Relaxed structures: Fm-3m Au(100) on I-43m Li3NbO4(100)

8 cells of Au(100) on 1 of Li3NbO4(100), with [010] along [001]; the film is strained by +1.7% and +1.7% in the plane and −3.0% along its normal. The learned potential PET-MAD placed the film on the substrate, for up to three pairs of terminations. DFT then relaxed up to 6 Å on each side of the interface, with the rest of the substrate held and the rest of the film rigid, and the same atoms of each slab alone.

The interface (48 Au, 60 Li, 20 Nb and 80 O atoms), relaxed in r2SCAN+rVV10:
208
Lattice="8.3594 0 0 0 8.3594 0 0 0 44.8" pbc="T T F"
O 3.274 3.271 6.644
O 5.087 5.08 6.632
Li 3.192 0.909 6.731
O 5.178 1.194 6.697
Li 0.918 3.193 6.734
O 7.164 3.179 6.699
O 1.199 5.178 6.7
Li 7.44 5.166 6.729
O 3.184 7.162 6.696
Li 5.168 7.451 6.729
Li 7.304 1.058 6.753
Li 1.058 7.301 6.758
O 1.038 1.033 6.883
O 7.321 7.318 6.881
Nb 5.292 3.066 6.972
Nb 3.071 5.291 6.973
Nb 1.186 1.184 8.725
Nb 7.175 7.173 8.724
O 5.226 3.132 8.821
O 3.135 5.228 8.822
O 3.052 1.031 8.885
Li 5.063 0.999 8.904
O 1.033 3.051 8.883
Li 7.359 3.295 8.903
Li 1 5.065 8.901
O 7.325 5.308 8.884
O 5.309 7.326 8.884
Li 3.296 7.358 8.906
O 7.407 0.953 8.952
O 0.954 7.404 8.951
Li 3.157 3.155 9.071
Li 5.204 5.2 9.076
Li 5.197 3.16 10.837
Li 3.16 5.199 10.837
O 0.947 0.946 10.871
Li 3.287 1 10.923
O 5.316 1.031 10.949
O 7.328 3.043 10.948
Li 1.003 3.285 10.921
Li 7.357 5.072 10.924
O 1.031 5.316 10.949
O 3.044 7.327 10.949
Li 5.074 7.355 10.922
O 7.413 7.413 10.873
Nb 7.181 1.179 11.092
O 3.149 3.149 11.05
O 5.21 5.21 11.05
Nb 1.179 7.181 11.092
Nb 3.001 3.001 12.914
Nb 5.358 5.358 12.914
O 7.329 1.031 12.956
O 1.031 7.329 12.956
Li 5.191 0.886 13.082
O 3.149 1.137 13.062
O 1.137 3.149 13.062
O 5.133 3.227 13.14
Li 7.473 3.169 13.082
O 3.227 5.133 13.14
Li 0.886 5.191 13.082
O 7.222 5.21 13.062
O 5.21 7.222 13.062
Li 3.169 7.473 13.082
Li 1.011 1.011 13.207
Li 7.349 7.349 13.207
Li 7.349 1.011 14.979
O 3.227 3.227 15.046
O 5.133 5.133 15.046
Li 1.011 7.349 14.979
Li 3.169 0.886 15.104
O 5.21 1.137 15.124
O 7.222 3.149 15.124
Li 0.886 3.169 15.104
O 1.137 5.21 15.124
Li 7.473 5.191 15.104
O 3.149 7.222 15.124
Li 5.191 7.473 15.104
O 1.031 1.031 15.23
O 7.329 7.329 15.23
Nb 5.358 3.001 15.272
Nb 3.001 5.358 15.272
Nb 1.179 1.179 17.094
O 5.21 3.149 17.135
O 3.149 5.21 17.135
Nb 7.181 7.181 17.094
O 3.042 1.031 17.242
O 1.031 3.042 17.242
O 7.329 5.317 17.242
O 5.317 7.329 17.242
Li 5.066 1.011 17.262
O 7.406 0.953 17.32
Li 7.349 3.293 17.262
Li 1.011 5.066 17.262
Li 3.293 7.349 17.262
O 0.953 7.406 17.32
Li 3.169 3.169 17.386
Li 5.191 5.191 17.386
O 0.953 0.953 19.226
Li 5.191 3.169 19.159
Li 3.169 5.191 19.159
O 7.406 7.406 19.226
Li 3.293 1.011 19.283
O 5.317 1.031 19.303
O 7.329 3.042 19.303
Li 1.011 3.293 19.283
Li 7.349 5.066 19.283
O 1.031 5.317 19.303
O 3.042 7.329 19.303
Li 5.066 7.349 19.283
O 3.149 3.149 19.41
O 5.21 5.21 19.41
Nb 7.181 1.179 19.451
Nb 1.179 7.181 19.451
O 7.333 1.027 21.313
Nb 3.003 3.003 21.275
Nb 5.356 5.357 21.275
O 1.026 7.333 21.313
Li 5.183 0.888 21.44
O 3.149 1.138 21.419
O 1.138 3.15 21.419
Li 7.472 3.176 21.44
Li 0.886 5.183 21.439
O 7.221 5.21 21.419
O 5.21 7.221 21.419
Li 3.176 7.472 21.44
Li 1.02 1.021 21.527
O 5.13 3.229 21.495
O 3.229 5.131 21.495
Li 7.339 7.339 21.527
Li 7.331 1.029 23.32
Li 1.027 7.331 23.321
O 3.225 3.227 23.405
O 5.133 5.133 23.406
Li 3.185 0.884 23.474
O 5.215 1.133 23.477
O 7.226 3.143 23.477
Li 0.885 3.185 23.474
O 1.132 5.217 23.476
Li 7.474 5.173 23.474
O 3.143 7.227 23.475
Li 5.173 7.474 23.474
O 1.045 1.045 23.569
Nb 5.362 2.998 23.632
Nb 2.996 5.363 23.63
O 7.314 7.316 23.569
Nb 1.126 1.126 25.411
Nb 7.233 7.234 25.41
O 5.211 3.148 25.484
O 3.147 5.214 25.483
O 3.007 0.999 25.616
O 1.001 3.008 25.615
O 7.358 5.352 25.614
O 5.351 7.36 25.614
O 7.445 0.916 25.677
Li 5.09 1.016 25.689
Li 3.155 3.159 25.719
Li 7.343 3.267 25.69
Li 1.017 5.1 25.692
Li 5.204 5.205 25.712
Li 3.266 7.342 25.691
O 0.915 7.443 25.676
Au 3.142 1.052 28.3
Au 7.305 1.056 28.291
Au 1.056 3.139 28.3
Au 5.223 3.139 28.293
Au 3.142 5.219 28.294
Au 7.311 5.219 28.3
Au 1.06 7.301 28.291
Au 5.223 7.306 28.3
Au 1.044 1.041 30.264
Au 5.229 1.044 30.265
Au 3.138 3.134 30.274
Au 7.318 3.133 30.265
Au 1.047 5.226 30.266
Au 5.228 5.224 30.274
Au 3.136 7.316 30.265
Au 7.321 7.318 30.264
Au 3.137 1.044 32.24
Au 7.317 1.045 32.241
Au 1.047 3.134 32.239
Au 5.229 3.134 32.239
Au 3.137 5.226 32.239
Au 7.319 5.225 32.24
Au 1.048 7.315 32.241
Au 5.228 7.316 32.239
Au 1.048 1.045 34.23
Au 5.228 1.045 34.23
Au 3.138 3.134 34.23
Au 7.317 3.134 34.23
Au 1.048 5.224 34.23
Au 5.228 5.224 34.23
Au 3.138 7.314 34.23
Au 7.317 7.314 34.23
Au 3.134 1.039 36.242
Au 7.314 1.039 36.242
Au 1.044 3.129 36.242
Au 5.224 3.129 36.242
Au 3.134 5.219 36.242
Au 7.314 5.219 36.242
Au 1.044 7.309 36.242
Au 5.224 7.309 36.242
Au 1.045 1.04 38.212
Au 5.225 1.04 38.212
Au 3.135 3.13 38.212
Au 7.315 3.13 38.212
Au 1.045 5.22 38.212
Au 5.225 5.22 38.212
Au 3.135 7.309 38.212
Au 7.315 7.309 38.212

The slab of I-43m Li3NbO4(100) alone (60 Li, 20 Nb and 80 O atoms), relaxed in r2SCAN+rVV10:
160
Lattice="8.3594 0 0 0 8.3594 0 0 0 33.6" pbc="T T F"
Li 3.192 0.909 7.348
O 5.178 1.194 7.315
O 7.164 3.179 7.317
O 3.274 3.271 7.262
O 5.087 5.08 7.25
O 1.199 5.178 7.318
Li 7.44 5.166 7.347
O 3.184 7.162 7.314
Li 5.168 7.451 7.347
Li 7.304 1.058 7.371
Li 0.918 3.193 7.352
Li 1.058 7.301 7.376
O 1.038 1.033 7.501
O 7.321 7.318 7.499
Nb 5.292 3.066 7.59
Nb 3.071 5.291 7.591
Nb 1.186 1.184 9.343
Nb 7.175 7.173 9.342
O 5.226 3.132 9.439
O 3.135 5.228 9.44
O 3.052 1.031 9.503
Li 5.063 0.999 9.522
O 1.033 3.051 9.501
Li 7.359 3.295 9.521
Li 1 5.065 9.519
O 7.325 5.308 9.502
O 5.309 7.326 9.502
Li 3.296 7.358 9.524
O 7.407 0.953 9.569
O 0.954 7.404 9.569
Li 3.157 3.155 9.689
Li 5.204 5.2 9.694
O 0.947 0.946 11.489
Li 3.287 1 11.541
Li 5.197 3.16 11.454
Li 1.003 3.285 11.539
Li 7.357 5.072 11.542
Li 3.16 5.199 11.455
Li 5.074 7.355 11.54
O 7.413 7.413 11.491
O 5.316 1.031 11.567
O 7.328 3.043 11.566
O 1.031 5.316 11.567
O 3.044 7.327 11.567
Nb 7.181 1.179 11.71
O 3.149 3.149 11.668
O 5.21 5.21 11.668
Nb 1.179 7.181 11.71
Nb 3.001 3.001 13.532
Nb 5.358 5.358 13.532
O 7.329 1.031 13.573
O 1.031 7.329 13.573
Li 5.191 0.886 13.7
O 3.149 1.137 13.68
O 1.137 3.149 13.68
Li 7.473 3.169 13.7
Li 0.886 5.191 13.7
O 7.222 5.21 13.68
O 5.21 7.222 13.68
Li 3.169 7.473 13.7
Li 1.011 1.011 13.825
O 5.133 3.227 13.758
O 3.227 5.133 13.758
Li 7.349 7.349 13.825
Li 7.349 1.011 15.597
Li 1.011 7.349 15.597
Li 3.169 0.886 15.722
O 5.21 1.137 15.742
O 7.222 3.149 15.742
Li 0.886 3.169 15.722
O 3.227 3.227 15.664
O 5.133 5.133 15.664
O 1.137 5.21 15.742
Li 7.473 5.191 15.722
O 3.149 7.222 15.742
Li 5.191 7.473 15.722
O 1.031 1.031 15.848
O 7.329 7.329 15.848
Nb 5.358 3.001 15.889
Nb 3.001 5.358 15.889
Nb 1.179 1.179 17.712
Nb 7.181 7.181 17.712
O 5.21 3.149 17.753
O 3.149 5.21 17.753
O 3.042 1.031 17.86
Li 5.066 1.011 17.88
O 7.406 0.953 17.938
O 1.031 3.042 17.86
Li 7.349 3.293 17.88
Li 1.011 5.066 17.88
O 7.329 5.317 17.86
Li 3.293 7.349 17.88
O 5.317 7.329 17.86
O 0.953 7.406 17.938
Li 3.169 3.169 18.004
Li 5.191 5.191 18.004
O 0.953 0.953 19.843
Li 5.191 3.169 19.777
Li 3.169 5.191 19.777
O 7.406 7.406 19.843
Li 3.293 1.011 19.901
O 5.317 1.031 19.921
O 7.329 3.042 19.921
Li 1.011 3.293 19.901
Li 7.349 5.066 19.901
O 1.031 5.317 19.921
O 3.042 7.329 19.921
Li 5.066 7.349 19.901
O 3.149 3.149 20.028
O 5.21 5.21 20.028
Nb 7.181 1.179 20.069
Nb 1.179 7.181 20.069
O 7.331 1.028 21.93
Nb 3.008 3.009 21.893
Nb 5.351 5.352 21.893
O 1.028 7.332 21.93
O 3.152 1.143 22.04
O 1.141 3.153 22.04
O 7.217 5.207 22.04
O 5.206 7.218 22.04
Li 5.182 0.891 22.064
Li 1.023 1.024 22.147
O 5.129 3.23 22.119
Li 7.47 3.177 22.063
O 3.23 5.13 22.118
Li 0.889 5.183 22.063
Li 7.335 7.336 22.147
Li 3.176 7.47 22.064
Li 7.334 1.026 23.916
Li 1.024 7.335 23.914
O 3.224 3.225 24.042
O 5.135 5.136 24.042
Li 3.176 0.887 24.093
O 5.214 1.132 24.108
O 7.228 3.146 24.108
Li 0.887 3.178 24.092
O 1.131 5.216 24.108
Li 7.472 5.183 24.093
O 3.144 7.229 24.108
Li 5.182 7.472 24.094
O 1.042 1.044 24.171
O 7.316 7.317 24.171
Nb 5.361 2.999 24.271
Nb 2.997 5.363 24.272
Nb 1.11 1.112 26.019
Nb 7.248 7.25 26.019
O 5.215 3.145 26.114
O 3.143 5.217 26.114
O 2.981 0.998 26.292
Li 5.094 0.99 26.27
O 0.996 2.983 26.293
Li 3.12 3.119 26.25
Li 7.369 3.263 26.272
Li 0.988 5.093 26.273
Li 5.241 5.24 26.251
O 7.362 5.379 26.293
Li 3.265 7.371 26.273
O 5.377 7.365 26.292
O 7.456 0.904 26.37
O 0.9 7.461 26.375

The strained slab of Fm-3m Au(100) alone (48 Au atoms), relaxed in r2SCAN+rVV10:
48
Lattice="8.3594 0 0 0 8.3594 0 0 0 23.04" pbc="T T F"
Au 3.142 1.042 6.576
Au 7.322 1.046 6.576
Au 1.05 3.134 6.576
Au 5.232 3.134 6.576
Au 3.139 5.225 6.576
Au 7.318 5.225 6.576
Au 1.05 7.314 6.576
Au 5.231 7.314 6.576
Au 3.14 3.134 8.55
Au 1.05 1.045 8.552
Au 5.23 1.045 8.552
Au 7.319 3.135 8.553
Au 1.049 5.224 8.551
Au 5.228 5.224 8.552
Au 3.14 7.314 8.553
Au 7.319 7.315 8.552
Au 3.139 1.046 10.531
Au 7.319 1.046 10.532
Au 1.05 3.136 10.531
Au 5.229 3.135 10.532
Au 3.138 5.224 10.531
Au 7.319 5.226 10.532
Au 1.049 7.315 10.531
Au 5.229 7.315 10.532
Au 1.049 1.046 12.519
Au 5.229 1.046 12.519
Au 3.139 3.135 12.519
Au 7.319 3.135 12.519
Au 1.049 5.225 12.519
Au 5.229 5.225 12.519
Au 3.139 7.315 12.519
Au 7.319 7.315 12.519
Au 3.135 1.04 14.53
Au 7.315 1.04 14.53
Au 1.046 3.13 14.53
Au 5.225 3.13 14.53
Au 3.135 5.22 14.53
Au 7.315 5.22 14.53
Au 1.046 7.31 14.53
Au 5.225 7.31 14.53
Au 1.047 1.041 16.5
Au 5.226 1.041 16.5
Au 3.137 3.131 16.5
Au 7.316 3.131 16.5
Au 1.047 5.221 16.5
Au 5.226 5.221 16.5
Au 3.137 7.311 16.5
Au 7.316 7.311 16.5
